Relaxed structures from a DFT study of W in place of Hf at the 180° domain wall on (100) in polar orthorhombic (Pca21) Hf0.5Zr0.5O2

They can include metastable forms and reference structures, such as a clean host or a free molecule. Learned potentials proposed many of the starting structures, and made any amorphous part.

The defect with the wall at one place (Hf31O128WZr32, charge +2), relaxed in r2SCAN+rVV10:
192
Lattice="5.0629 5.039 0 -5.0629 5.039 0 -0.0854 -0.0874 41.9046" pbc="T T T"
Hf -4.97 4.952 0.18
Hf 0.092 4.951 0.179
O -2.856 5.797 0.571
O 2.207 5.798 0.571
O -1.242 3.451 1.241
O -1.242 8.489 1.241
O 1.273 3.606 1.354
O 1.273 8.645 1.353
O -0.5 0.822 1.91
O -0.5 5.861 1.91
Zr -2.438 4.921 2.457
Zr 2.625 4.921 2.457
Hf 0.052 2.583 2.788
Hf 0.052 7.622 2.788
O -3.124 6.669 3.217
O 1.939 6.669 3.217
O -1.189 3.957 3.847
O 3.874 3.957 3.847
O -3.74 3.943 3.986
O 1.322 3.943 3.987
O -0.616 1.578 4.506
O -0.616 6.617 4.505
Zr -2.473 2.57 5.064
Zr -2.473 7.609 5.064
Hf 0.058 4.912 5.401
Hf 0.058 9.95 5.401
O -3.165 5.885 5.874
O 1.898 5.885 5.874
O -1.203 3.54 6.453
O -1.203 8.579 6.453
O 1.312 3.543 6.618
O 1.313 8.582 6.618
O -0.631 0.872 7.134
O -0.631 5.911 7.134
Zr -2.48 4.917 7.681
Zr 2.583 4.917 7.681
Hf 0.047 2.574 8.016
Hf 0.047 7.612 8.016
O -3.179 6.636 8.51
O 1.884 6.636 8.51
O -1.214 3.937 9.077
O 3.849 3.937 9.077
O -3.761 3.943 9.242
O 1.302 3.943 9.242
O -0.638 1.57 9.769
O -0.638 6.609 9.769
Zr -2.494 2.56 10.297
Zr 2.569 2.56 10.296
Hf 0.038 4.903 10.634
Hf 0.038 9.942 10.634
O -3.182 5.874 11.138
O 1.881 5.874 11.138
O -1.224 3.539 11.705
O -1.224 8.578 11.705
O 1.29 3.525 11.857
O 1.29 8.564 11.857
O -0.633 0.852 12.418
O -0.633 5.891 12.418
Zr -2.503 4.907 12.911
Zr 2.56 4.907 12.911
Hf 0.031 2.573 13.249
Hf 0.032 7.611 13.249
O -3.163 6.658 13.743
O 1.9 6.658 13.743
O -1.246 3.911 14.34
O 3.817 3.911 14.34
O -3.793 3.965 14.451
O 1.269 3.965 14.451
O -0.552 1.612 15.098
O -0.552 6.651 15.098
Zr -2.525 2.547 15.517
Zr 2.538 2.547 15.516
Hf 0.04 4.878 15.849
Hf 0.041 9.918 15.849
O -2.902 5.73 16.261
O 2.16 5.73 16.262
O 1.173 3.319 17.02
O -1.345 3.644 17.018
O 1.174 8.358 17.023
O -1.345 8.684 17.019
O 0.154 0.71 17.751
O 0.153 5.75 17.75
Zr -2.748 4.885 18.125
Zr 2.315 4.885 18.125
Hf -0.183 2.554 18.454
Hf -0.184 7.593 18.454
O -2.157 6.681 18.909
O 2.907 6.68 18.912
O -3.977 3.959 19.588
O 1.085 3.958 19.58
O -1.434 3.92 19.703
O 3.628 3.917 19.71
O 0.444 1.6 20.273
O 0.445 6.643 20.272
Zr 2.338 2.554 20.721
Zr 2.339 7.593 20.722
Hf -0.179 4.895 21.06
Hf 4.884 4.888 21.067
O -2.041 5.864 21.597
O 3.023 5.865 21.602
O 1.081 3.533 22.173
O 1.08 8.563 22.197
O -1.441 3.518 22.325
O -1.436 8.561 22.352
O 0.498 0.838 22.878
O 0.488 5.886 22.885
Zr -2.706 4.906 23.336
Zr 2.353 4.906 23.344
Hf -0.166 2.564 23.66
Hf -0.167 7.608 23.701
O -2.01 6.62 24.252
O 3.06 6.612 24.256
O -3.958 3.925 24.84
O 1.088 3.911 24.78
O -1.419 3.928 24.939
O 3.635 3.919 25.007
O 0.503 1.58 25.488
O 0.539 6.592 25.513
Zr 2.343 2.536 25.971
Zr 2.388 7.559 25.973
Hf -0.175 4.872 26.257
Hf -0.134 9.941 26.318
O -2.001 5.858 26.839
O 3.072 5.833 26.892
O 1.132 3.654 27.424
O 1.079 8.523 27.491
O -1.408 3.536 27.56
O -1.321 8.506 27.678
O 0.588 0.904 28.063
O 0.471 6.095 28.15
Zr -2.648 4.951 28.599
Zr 2.463 4.905 28.672
Hf -0.127 2.598 28.957
W -0.097 7.623 28.978
O -1.814 6.695 29.408
O 3.12 6.632 29.483
O -3.989 3.861 29.914
O 1.121 4.004 30.029
O 3.725 3.92 30.161
O -1.423 3.969 30.171
O 0.651 1.548 30.635
O 0.458 6.701 30.624
Zr -2.647 2.592 31.288
Zr 2.42 2.596 31.304
Hf -0.144 4.915 31.619
Hf 4.932 4.97 31.626
O -1.966 5.91 32.049
O 3.096 5.902 32.042
O 1.127 3.554 32.635
O 1.13 8.628 32.587
O -1.382 3.568 32.778
O -1.386 8.621 32.797
O 0.574 5.97 33.245
O 0.546 0.912 33.298
Zr -2.666 4.938 33.915
Zr 2.4 4.933 33.922
Hf -0.14 7.629 34.239
Hf -0.135 2.594 34.257
O -1.976 6.663 34.669
O 3.086 6.666 34.669
O -3.946 3.963 35.239
O 1.118 3.973 35.256
O -1.397 3.965 35.409
O 3.668 3.96 35.417
O 0.544 1.587 35.934
O 0.54 6.62 35.919
Zr -2.673 2.591 36.531
Zr 2.395 2.593 36.538
Hf -0.141 4.935 36.873
Hf 4.92 4.935 36.871
O -1.993 5.895 37.301
O 3.068 5.894 37.299
O 1.118 3.562 37.884
O 1.116 8.602 37.877
O -1.403 3.549 38.016
O -1.402 8.59 38.021
O 0.49 0.867 38.599
O 0.493 5.91 38.595
Zr -2.653 4.922 39.148
Zr 2.411 4.923 39.15
Hf -0.179 2.592 39.48
Hf -0.179 7.631 39.481
O -2.138 6.732 39.892
O 2.925 6.733 39.892
O -3.871 3.867 40.52
O 1.192 3.868 40.521
O -1.325 4.088 40.618
O 3.737 4.087 40.62
O 0.146 1.672 41.258
O 0.145 6.71 41.257
Zr -2.661 2.534 41.761
Zr 2.401 2.534 41.761

The defect with the wall at one place (Hf31O128WZr32, charge +2), relaxed in r2SCAN+rVV10:
192
Lattice="5.0629 5.039 0 -5.0629 5.039 0 -0.0854 -0.0874 41.9046" pbc="T T T"
Hf -4.936 4.928 0.138
Hf 0.127 4.928 0.138
O -2.791 5.775 0.598
O 2.27 5.775 0.598
O -1.215 3.41 1.264
O -1.215 8.449 1.267
O 1.303 3.583 1.371
O 1.303 8.623 1.373
O -0.444 0.78 1.941
O -0.443 5.82 1.941
Zr -2.393 4.892 2.411
Zr 2.669 4.891 2.411
Hf 0.088 2.558 2.746
Hf 0.088 7.598 2.746
O -3.08 6.638 3.254
O 1.983 6.639 3.252
O -1.15 3.923 3.864
O 3.913 3.924 3.871
O -3.7 3.922 4.011
O 1.362 3.925 4.004
O -0.569 1.555 4.543
O -0.571 6.598 4.542
Zr -2.432 2.538 5.016
Zr -2.433 7.578 5.016
Hf 0.095 4.881 5.361
Hf 0.095 9.913 5.367
O -3.127 5.864 5.919
O 1.937 5.862 5.914
O -1.166 3.522 6.466
O -1.165 8.552 6.489
O 1.356 3.504 6.626
O 1.351 8.548 6.653
O -0.593 0.832 7.171
O -0.583 5.88 7.179
Zr -2.44 4.895 7.644
Zr 2.619 4.895 7.636
Hf 0.079 2.552 7.959
Hf 0.08 7.596 8
O -3.151 6.598 8.561
O 1.918 6.605 8.557
O -1.174 3.898 9.077
O 3.873 3.912 9.137
O 1.333 3.916 9.24
O -3.722 3.908 9.308
O -0.594 1.566 9.785
O -0.629 6.579 9.812
Zr -2.431 2.525 10.271
Zr -2.475 7.547 10.274
Hf 0.088 4.861 10.556
Hf 0.047 9.93 10.617
O 1.911 5.848 11.141
O -3.161 5.823 11.193
O -1.22 3.645 11.724
O -1.167 8.515 11.79
O 1.32 3.526 11.862
O 1.232 8.496 11.979
O -0.678 0.896 12.362
O -0.562 6.087 12.45
Zr 2.56 4.942 12.899
Zr -2.552 4.896 12.973
Hf 0.038 2.589 13.257
W 0.008 7.613 13.278
O 1.723 6.686 13.709
O -3.21 6.622 13.784
O -1.162 8.891 14.213
O -1.209 3.996 14.329
O -3.814 3.912 14.464
O 1.334 3.96 14.473
O -0.743 1.539 14.933
O -0.548 6.692 14.924
Zr -2.51 2.589 15.606
Zr 2.557 2.584 15.589
Hf 0.053 4.908 15.919
Hf -5.022 4.962 15.926
O -3.19 5.898 16.345
O 1.873 5.905 16.352
O -1.217 3.548 16.936
O -1.22 8.622 16.888
O 1.292 3.564 17.082
O 1.296 8.616 17.102
O -0.67 5.966 17.542
O -0.642 0.907 17.595
Zr -2.491 4.929 18.225
Zr 2.575 4.934 18.217
Hf 0.045 7.623 18.538
Hf 0.041 2.587 18.557
O -3.184 6.657 18.973
O 1.877 6.654 18.973
O 3.854 3.958 19.539
O -1.21 3.968 19.556
O -3.76 3.949 19.725
O 1.305 3.955 19.718
O -0.648 1.577 20.224
O -0.644 6.61 20.209
Zr -2.489 2.587 20.843
Zr 2.579 2.585 20.837
Hf -5.013 4.932 21.169
Hf 0.049 4.932 21.171
O -3.175 5.899 21.604
O 1.886 5.9 21.606
O -1.207 3.554 22.182
O -1.206 8.594 22.175
O 1.307 3.561 22.347
O 1.306 8.602 22.351
O -0.631 0.894 22.861
O -0.634 5.937 22.858
Zr -2.482 4.928 23.459
Zr 2.581 4.927 23.458
Hf 0.056 2.585 23.791
Hf 0.057 7.623 23.791
O -3.162 6.659 24.232
O 1.901 6.658 24.232
O -1.203 3.958 24.81
O 3.86 3.956 24.809
O -3.752 3.956 24.969
O 1.311 3.957 24.968
O -0.609 1.591 25.512
O -0.609 6.629 25.511
Zr -2.476 2.584 26.075
Zr 2.586 2.584 26.074
Hf -4.999 4.924 26.408
Hf 0.064 4.923 26.408
O -3.126 5.865 26.841
O 1.937 5.865 26.841
O -1.21 3.57 27.442
O -1.21 8.609 27.441
O 1.304 3.529 27.564
O 1.304 8.568 27.564
O -0.513 0.838 28.198
O -0.513 5.878 28.197
Zr -2.486 4.931 28.681
Zr 2.577 4.931 28.681
Hf 0.093 2.601 29.007
Hf 0.093 7.64 29.007
O -2.867 6.789 29.361
O 2.196 6.789 29.361
O -1.301 3.825 30.118
O 3.762 3.825 30.118
O -3.847 4.153 30.135
O 1.216 4.153 30.135
O 0.194 1.716 30.854
O 0.194 6.755 30.854
Zr -2.691 2.577 31.286
Zr 2.372 2.577 31.286
Hf -0.137 4.914 31.611
Hf 4.926 4.914 31.611
O -2.108 5.816 32.001
O 2.955 5.816 32.001
O 1.133 3.499 32.693
O 1.133 8.538 32.693
O -1.384 3.547 32.806
O -1.384 8.586 32.806
O 0.498 0.823 33.37
O 0.498 5.862 33.37
Zr -2.674 4.898 33.881
Zr 2.389 4.898 33.881
Hf -0.134 2.564 34.217
Hf -0.134 7.603 34.217
O -1.996 6.639 34.681
O 3.067 6.639 34.681
O -3.933 3.931 35.291
O 1.13 3.931 35.291
O -1.387 3.933 35.434
O 3.676 3.933 35.434
O 0.537 1.569 35.979
O 0.537 6.608 35.979
Zr -2.66 2.552 36.491
Zr 2.403 2.552 36.491
Hf -0.12 4.89 36.834
Hf -0.12 9.929 36.834
O -1.975 5.858 37.327
O 3.088 5.858 37.327
O 1.142 3.529 37.911
O 1.142 8.568 37.911
O -1.38 3.505 38.037
O -1.38 8.544 38.037
O 0.519 0.823 38.631
O 0.52 5.862 38.632
Zr -2.626 4.891 39.1
Zr 2.437 4.891 39.1
Hf -0.139 2.56 39.441
Hf -0.139 7.599 39.441
O -2.09 6.689 39.923
O 2.974 6.689 39.924
O -3.843 3.847 40.541
O 1.22 3.847 40.54
O -1.302 4.047 40.643
O 3.761 4.047 40.644
O 0.217 1.65 41.279
O 0.216 6.69 41.279
Zr -2.63 2.514 41.711
Zr 2.433 2.514 41.711

The defect with the wall at one place (Hf31O128WZr32, charge +2), relaxed in r2SCAN+rVV10:
192
Lattice="5.0629 5.039 0 -5.0629 5.039 0 -0.0854 -0.0874 41.9046" pbc="T T T"
Hf -4.969 4.947 0.168
Hf 0.094 4.947 0.168
O -2.845 5.793 0.582
O 2.218 5.793 0.582
O -1.243 3.44 1.251
O -1.243 8.479 1.251
O 1.273 3.602 1.362
O 1.273 8.641 1.362
O -0.492 0.811 1.922
O -0.492 5.85 1.922
Zr -2.433 4.914 2.443
Zr 2.63 4.914 2.443
Hf 0.054 2.578 2.775
Hf 0.054 7.617 2.775
O -3.12 6.662 3.231
O 1.943 6.662 3.231
O -1.186 3.949 3.855
O 3.876 3.949 3.855
O -3.738 3.939 3.995
O 1.325 3.939 3.995
O -0.612 1.574 4.519
O -0.612 6.613 4.519
Zr -2.47 2.563 5.048
Zr -2.47 7.602 5.048
Hf 0.06 4.903 5.389
Hf 0.06 9.942 5.389
O -3.163 5.88 5.889
O 1.9 5.88 5.889
O -1.201 3.536 6.461
O -1.201 8.575 6.462
O 1.315 3.533 6.625
O 1.315 8.572 6.625
O -0.628 0.863 7.149
O -0.628 5.902 7.149
Zr -2.479 4.912 7.667
Zr 2.584 4.912 7.667
Hf 0.047 2.57 8.004
Hf 0.047 7.609 8.005
O -3.179 6.629 8.525
O 1.884 6.629 8.525
O -1.214 3.929 9.086
O 3.849 3.929 9.087
O -3.76 3.941 9.249
O 1.303 3.942 9.248
O -0.636 1.567 9.784
O -0.636 6.606 9.784
Zr -2.493 2.553 10.282
Zr -2.493 7.592 10.282
Hf 0.037 4.895 10.622
Hf 0.037 9.935 10.623
O -3.182 5.869 11.153
O 1.88 5.869 11.153
O -1.225 3.535 11.715
O -1.225 8.574 11.716
O 1.29 3.514 11.863
O 1.291 8.555 11.865
O -0.632 0.844 12.435
O -0.633 5.883 12.434
Zr -2.503 4.902 12.898
Zr 2.558 4.903 12.897
Hf 0.029 2.57 13.239
Hf 0.03 7.609 13.239
O -3.166 6.651 13.758
O 1.9 6.651 13.758
O -1.247 3.904 14.352
O 3.817 3.906 14.355
O -3.794 3.96 14.462
O 1.269 3.965 14.455
O -0.554 1.606 15.119
O -0.551 6.65 15.111
Zr -2.527 2.54 15.507
Zr 2.539 2.541 15.502
Hf 0.033 4.875 15.839
Hf 0.037 9.909 15.842
O -2.899 5.725 16.275
O 2.157 5.726 16.282
O 1.175 3.313 17.017
O -1.347 3.635 17.023
O 1.175 8.349 17.047
O -1.343 8.674 17.041
O 0.159 0.688 17.769
O 0.138 5.745 17.765
Zr -2.749 4.878 18.117
Zr 2.318 4.87 18.117
Hf -0.178 2.544 18.425
Hf -0.183 7.587 18.464
O -2.165 6.677 18.929
O 2.915 6.661 18.933
O 1.084 3.941 19.566
O -3.96 3.954 19.632
O -1.425 3.902 19.691
O 3.632 3.894 19.758
O 0.431 1.616 20.275
O 0.474 6.622 20.29
Zr 2.316 2.541 20.726
Zr 2.361 7.557 20.724
Hf -0.194 4.868 21.011
Hf 4.909 4.9 21.073
O -2.044 5.846 21.564
O 3.029 5.818 21.619
O 1.111 3.646 22.188
O -1.428 3.539 22.313
O 1.061 8.511 22.258
O -1.338 8.508 22.428
O 0.56 0.893 22.823
O 0.44 6.085 22.905
Zr -2.668 4.949 23.35
Zr 2.444 4.902 23.422
Hf -0.144 2.598 23.709
W -0.112 7.622 23.729
O 3.097 6.632 24.225
O -1.837 6.694 24.151
O 1.06 8.903 24.672
O 1.107 4.006 24.784
O 3.711 3.916 24.912
O -1.437 3.966 24.923
O 0.634 1.55 25.387
O 0.44 6.701 25.374
Zr -2.66 2.589 26.039
Zr 2.406 2.593 26.055
Hf -0.155 4.912 26.37
Hf 4.922 4.965 26.375
O -1.977 5.908 26.799
O 3.087 5.901 26.79
O 1.12 8.624 27.341
O 1.116 3.551 27.387
O -1.393 3.568 27.532
O -1.397 8.62 27.55
O 0.542 0.909 28.044
O 0.57 5.969 27.99
Zr -2.676 4.937 28.667
Zr 2.391 4.932 28.673
Hf -0.14 2.591 29.006
Hf -0.144 7.627 28.988
O -1.975 6.656 29.422
O 3.086 6.659 29.421
O -3.953 3.96 29.99
O 1.111 3.971 30.006
O -1.404 3.956 30.169
O 3.662 3.951 30.176
O 0.552 1.578 30.671
O 0.548 6.612 30.656
Zr -2.676 2.585 31.286
Zr 2.392 2.588 31.293
Hf -0.145 4.934 31.62
Hf 4.917 4.933 31.618
O -1.979 5.903 32.057
O 3.083 5.902 32.054
O 1.112 3.555 32.632
O 1.11 8.595 32.624
O -1.403 3.563 32.799
O -1.402 8.604 32.804
O 0.543 0.896 33.306
O 0.545 5.939 33.302
Zr -2.675 4.928 33.908
Zr 2.389 4.929 33.91
Hf -0.148 2.584 34.24
Hf -0.148 7.623 34.241
O -1.984 6.653 34.686
O 3.078 6.654 34.687
O -3.952 3.955 35.258
O 1.111 3.956 35.26
O -1.403 3.955 35.425
O 3.659 3.954 35.427
O 0.534 1.581 35.947
O 0.534 6.619 35.946
Zr -2.677 2.581 36.524
Zr 2.386 2.581 36.524
Hf -0.145 4.923 36.862
Hf 4.918 4.923 36.862
O -1.994 5.887 37.316
O 3.068 5.887 37.316
O 1.115 3.555 37.893
O 1.115 8.594 37.892
O -1.405 3.538 38.029
O -1.406 8.577 38.03
O 0.493 0.857 38.611
O 0.493 5.896 38.611
Zr -2.654 4.915 39.136
Zr 2.409 4.915 39.136
Hf -0.176 2.584 39.47
Hf -0.176 7.623 39.47
O -2.13 6.721 39.907
O 2.933 6.721 39.907
O -3.872 3.864 40.529
O 1.191 3.864 40.529
O -1.328 4.077 40.631
O 3.735 4.077 40.631
O 0.161 1.668 41.267
O 0.161 6.707 41.267
Zr -2.661 2.531 41.746
Zr 2.402 2.531 41.746

The defect with the wall at one place (Hf31O128WZr32, charge +2), relaxed in r2SCAN+rVV10:
192
Lattice="5.0629 5.039 0 -5.0629 5.039 0 -0.0854 -0.0874 41.9046" pbc="T T T"
Hf -4.968 4.945 0.168
Hf 0.095 4.946 0.168
O -2.843 5.792 0.583
O 2.219 5.792 0.583
O -1.241 3.439 1.252
O -1.241 8.478 1.252
O 1.274 3.601 1.363
O 1.274 8.64 1.363
O -0.49 0.81 1.923
O -0.49 5.849 1.923
Zr -2.431 4.913 2.444
Zr 2.632 4.913 2.444
Hf 0.056 2.577 2.776
Hf 0.056 7.616 2.776
O -3.118 6.661 3.232
O 1.945 6.661 3.232
O -1.183 3.948 3.855
O 3.88 3.948 3.855
O -3.734 3.938 3.996
O 1.329 3.938 3.996
O -0.609 1.573 4.52
O -0.609 6.612 4.52
Zr -2.466 2.562 5.05
Zr -2.466 7.601 5.05
Hf 0.064 4.903 5.389
Hf 0.064 9.942 5.389
O -3.159 5.88 5.89
O 1.904 5.88 5.89
O -1.196 3.535 6.462
O -1.196 8.574 6.462
O 1.321 3.533 6.627
O 1.32 8.572 6.628
O -0.624 0.863 7.148
O -0.624 5.902 7.148
Zr -2.472 4.912 7.668
Zr 2.591 4.912 7.668
Hf 0.053 2.568 8.005
Hf 0.053 7.607 8.005
O -3.175 6.626 8.528
O 1.888 6.626 8.528
O -1.206 3.928 9.086
O 3.857 3.929 9.086
O -3.752 3.938 9.255
O 1.311 3.939 9.254
O -0.634 1.564 9.779
O -0.634 6.603 9.779
Zr -2.485 2.552 10.285
Zr -2.485 7.591 10.285
Hf 0.043 4.896 10.623
Hf 0.043 9.935 10.624
O -3.183 5.875 11.16
O 1.879 5.876 11.161
O -1.216 3.536 11.714
O -1.216 8.574 11.716
O 1.3 3.518 11.876
O 1.301 8.558 11.879
O -0.639 0.855 12.417
O -0.639 5.894 12.417
Zr -2.494 4.907 12.901
Zr 2.567 4.905 12.901
Hf 0.034 2.567 13.242
Hf 0.035 7.604 13.243
O -3.187 6.628 13.785
O 1.878 6.626 13.788
O -1.227 3.919 14.346
O 3.836 3.92 14.349
O -3.772 3.94 14.495
O 1.288 3.948 14.489
O -0.633 1.572 15.071
O -0.63 6.613 15.068
Zr -2.505 2.55 15.518
Zr 2.556 2.55 15.516
Hf 0.027 4.885 15.861
Hf 0.031 9.92 15.86
O -3.158 5.837 16.386
O 1.895 5.842 16.402
O -1.25 3.555 16.979
O -1.246 8.576 16.993
O 1.264 3.482 17.074
O 1.271 8.527 17.1
O -0.532 0.777 17.745
O -0.563 5.853 17.76
Zr -2.535 4.918 18.134
Zr 2.548 4.893 18.121
Hf 0.012 2.575 18.444
Hf 0.05 7.618 18.477
O -2.95 6.761 18.919
O 2.242 6.767 18.904
O -1.343 3.834 19.647
O 1.17 4.131 19.627
O 3.719 3.771 19.693
O -3.877 4.128 19.701
O 0.09 1.732 20.387
O 0.239 6.726 20.386
Zr 2.277 2.577 20.744
Zr 2.341 7.569 20.751
Hf -0.19 4.89 21.025
Hf 4.892 4.918 21.081
O -2.14 5.831 21.511
O 2.904 5.755 21.568
O 1.1 3.606 22.217
O -1.433 3.573 22.319
O 1.066 8.472 22.291
O -1.337 8.528 22.427
O 0.512 0.859 22.84
O 0.396 6.055 22.928
Zr -2.687 4.952 23.349
Zr 2.424 4.894 23.427
Hf -0.162 2.598 23.711
W -0.122 7.621 23.732
O -1.867 6.7 24.135
O 3.07 6.637 24.201
O 1.051 8.909 24.686
O 1.096 4.006 24.793
O 3.702 3.906 24.912
O -1.446 3.959 24.925
O 0.613 1.554 25.389
O 0.422 6.705 25.378
Zr -2.671 2.59 26.038
Zr 2.394 2.589 26.055
Hf -0.165 4.909 26.372
Hf 4.915 4.959 26.374
O -1.99 5.903 26.794
O 3.075 5.896 26.779
O 1.113 8.618 27.346
O 1.108 3.547 27.39
O -1.401 3.565 27.533
O -1.405 8.618 27.549
O 0.532 0.905 28.044
O 0.56 5.965 27.991
Zr -2.683 4.934 28.668
Zr 2.384 4.93 28.671
Hf -0.146 2.588 29.006
Hf -0.15 7.625 28.988
O -1.982 6.654 29.42
O 3.079 6.657 29.418
O -3.958 3.959 29.992
O 1.107 3.969 30.006
O 3.656 3.949 30.175
O -1.409 3.953 30.169
O 0.546 1.577 30.671
O 0.542 6.61 30.656
Zr -2.68 2.583 31.286
Zr 2.388 2.586 31.293
Hf -0.149 4.931 31.62
Hf 4.913 4.931 31.619
O -1.983 5.902 32.056
O 3.078 5.901 32.054
O 1.108 3.553 32.632
O 1.107 8.593 32.625
O -1.406 3.561 32.8
O -1.405 8.602 32.803
O 0.539 0.894 33.306
O 0.542 5.937 33.302
Zr -2.678 4.926 33.908
Zr 2.386 4.927 33.91
Hf -0.15 2.583 34.24
Hf -0.151 7.621 34.241
O -1.987 6.651 34.687
O 3.076 6.652 34.687
O -3.953 3.953 35.259
O 1.109 3.954 35.26
O -1.405 3.953 35.425
O 3.658 3.953 35.427
O 0.532 1.579 35.947
O 0.532 6.617 35.946
Zr -2.678 2.58 36.524
Zr 2.384 2.579 36.525
Hf -0.146 4.921 36.862
Hf 4.917 4.922 36.862
O -1.996 5.885 37.316
O 3.067 5.885 37.316
O 1.114 3.554 37.893
O 1.114 8.593 37.892
O -1.406 3.537 38.029
O -1.406 8.576 38.03
O 0.492 0.855 38.611
O 0.492 5.895 38.611
Zr -2.654 4.914 39.136
Zr 2.409 4.914 39.136
Hf -0.176 2.583 39.47
Hf -0.176 7.622 39.47
O -2.131 6.719 39.907
O 2.932 6.719 39.907
O -3.872 3.862 40.529
O 1.191 3.862 40.529
O -1.328 4.075 40.631
O 3.735 4.075 40.631
O 0.162 1.666 41.267
O 0.161 6.705 41.267
Zr -2.66 2.53 41.746
Zr 2.402 2.529 41.746

The defect with the wall at one place (Hf31O128WZr32, charge +2), relaxed in r2SCAN+rVV10:
192
Lattice="5.0629 5.039 0 -5.0629 5.039 0 -0.0854 -0.0874 41.9046" pbc="T T T"
Hf -4.963 4.945 0.167
Hf 0.1 4.946 0.167
O -2.839 5.792 0.582
O 2.224 5.792 0.582
O -1.236 3.439 1.25
O -1.236 8.478 1.25
O 1.28 3.601 1.362
O 1.28 8.64 1.362
O -0.485 0.81 1.921
O -0.485 5.849 1.921
Zr -2.425 4.913 2.443
Zr 2.638 4.912 2.443
Hf 0.062 2.576 2.775
Hf 0.062 7.615 2.775
O -3.112 6.66 3.231
O 1.951 6.66 3.231
O -1.176 3.947 3.854
O 3.886 3.947 3.854
O -3.728 3.937 3.996
O 1.335 3.937 3.996
O -0.602 1.572 4.519
O -0.602 6.611 4.519
Zr -2.459 2.561 5.05
Zr -2.459 7.6 5.05
Hf 0.071 4.902 5.39
Hf 0.071 9.941 5.39
O -3.152 5.88 5.891
O 1.911 5.88 5.891
O -1.188 3.534 6.461
O -1.188 8.573 6.461
O 1.329 3.533 6.629
O 1.329 8.572 6.63
O -0.617 0.863 7.148
O -0.617 5.902 7.148
Zr -2.463 4.91 7.67
Zr 2.599 4.91 7.67
Hf 0.062 2.567 8.006
Hf 0.062 7.606 8.006
O -3.168 6.623 8.531
O 1.895 6.623 8.531
O -1.196 3.926 9.086
O 3.866 3.927 9.086
O -3.742 3.935 9.259
O 1.321 3.935 9.259
O -0.627 1.561 9.779
O -0.627 6.6 9.779
Zr -2.474 2.55 10.288
Zr -2.475 7.589 10.288
Hf 0.052 4.895 10.625
Hf 0.052 9.934 10.626
O -3.178 5.877 11.166
O 1.885 5.877 11.166
O -1.205 3.534 11.715
O -1.205 8.573 11.716
O 1.311 3.519 11.886
O 1.312 8.559 11.888
O -0.636 0.856 12.413
O -0.636 5.895 12.413
Zr -2.483 4.905 12.906
Zr 2.579 4.904 12.907
Hf 0.043 2.562 13.246
Hf 0.043 7.602 13.246
O -3.188 6.616 13.798
O 1.877 6.617 13.798
O -1.217 3.916 14.346
O 3.847 3.917 14.349
O -3.762 3.935 14.515
O 1.301 3.938 14.509
O -0.64 6.598 15.05
O -0.64 1.557 15.054
Zr -2.496 2.543 15.525
Zr -2.495 7.581 15.524
Hf 0.033 4.887 15.865
Hf 0.035 9.921 15.871
O -3.188 5.863 16.429
O 1.874 5.866 16.429
O -1.228 3.53 16.976
O -1.226 8.564 16.988
O 1.291 3.502 17.117
O 1.289 8.543 17.143
O -0.639 0.831 17.704
O -0.636 5.875 17.702
Zr 2.558 4.892 18.139
Zr -2.506 4.895 18.15
Hf 0.024 2.564 18.468
Hf 0.024 7.6 18.504
O -3.182 6.631 19.039
O 1.886 6.631 19.052
O -1.239 3.898 19.61
O 3.809 3.896 19.637
O 1.27 3.944 19.703
O -3.79 3.933 19.763
O -0.577 1.621 20.361
O -0.594 6.613 20.373
Zr -2.51 2.522 20.769
Zr 2.522 2.52 20.766
Hf 0.053 4.847 21.059
Hf 0.016 9.937 21.091
O -3.014 5.731 21.558
O 2.19 5.699 21.556
O 1.167 3.372 22.296
O -1.368 3.751 22.279
O -1.28 8.575 22.339
O 1.125 8.301 22.39
O 0.011 0.713 22.982
O 0.138 5.981 22.967
Zr -2.778 4.942 23.421
Zr 2.447 4.888 23.424
Hf -0.199 2.595 23.727
W -0.147 7.597 23.74
O -1.999 6.741 24.077
O 2.912 6.71 24.165
O -4.014 3.904 24.753
O 1.116 4.058 24.814
O -1.437 3.947 24.926
O 3.716 3.87 24.896
O 0.583 1.582 25.391
O 0.358 6.725 25.378
Zr -2.687 2.594 26.043
Zr 2.38 2.597 26.045
Hf -0.168 4.902 26.371
Hf 4.914 4.95 26.373
O 3.062 5.883 26.748
O -2.014 5.894 26.769
O 1.101 3.541 27.397
O 1.103 8.609 27.368
O -1.406 3.567 27.529
O -1.41 8.619 27.54
O 0.523 0.902 28.039
O 0.555 5.968 27.983
Zr -2.688 4.936 28.664
Zr 2.38 4.929 28.663
Hf -0.148 2.589 29.003
Hf -0.151 7.63 28.986
O -1.986 6.657 29.41
O 3.072 6.659 29.406
O -3.959 3.965 29.996
O 1.105 3.973 30.003
O -1.41 3.953 30.164
O 3.655 3.952 30.168
O 0.544 1.579 30.667
O 0.539 6.613 30.651
Zr -2.682 2.585 31.282
Zr 2.387 2.588 31.287
Hf -0.149 4.932 31.616
Hf 4.913 4.932 31.616
O -1.984 5.903 32.05
O 3.077 5.902 32.047
O 1.109 3.554 32.628
O 1.108 8.592 32.623
O -1.406 3.562 32.795
O -1.405 8.603 32.798
O 0.539 0.895 33.302
O 0.542 5.938 33.297
Zr -2.677 4.927 33.905
Zr 2.386 4.928 33.906
Hf -0.149 2.584 34.236
Hf -0.15 7.622 34.237
O -1.986 6.652 34.682
O 3.077 6.653 34.682
O -3.952 3.954 35.255
O 1.111 3.955 35.256
O -1.404 3.954 35.422
O 3.659 3.954 35.423
O 0.533 1.58 35.943
O 0.534 6.618 35.942
Zr -2.676 2.58 36.521
Zr 2.386 2.58 36.521
Hf -0.144 4.922 36.859
Hf 4.919 4.923 36.859
O -1.993 5.886 37.312
O 3.07 5.886 37.312
O 1.116 3.555 37.89
O 1.116 8.594 37.889
O -1.403 3.537 38.027
O -1.403 8.576 38.027
O 0.495 0.856 38.608
O 0.495 5.895 38.608
Zr -2.651 4.915 39.134
Zr 2.412 4.914 39.134
Hf -0.173 2.583 39.468
Hf -0.173 7.622 39.468
O -2.127 6.72 39.904
O 2.936 6.719 39.904
O -3.867 3.862 40.527
O 1.195 3.862 40.527
O -1.323 4.076 40.629
O 3.739 4.076 40.629
O 0.165 1.666 41.265
O 0.165 6.705 41.265
Zr -2.655 2.53 41.745
Zr 2.407 2.529 41.745
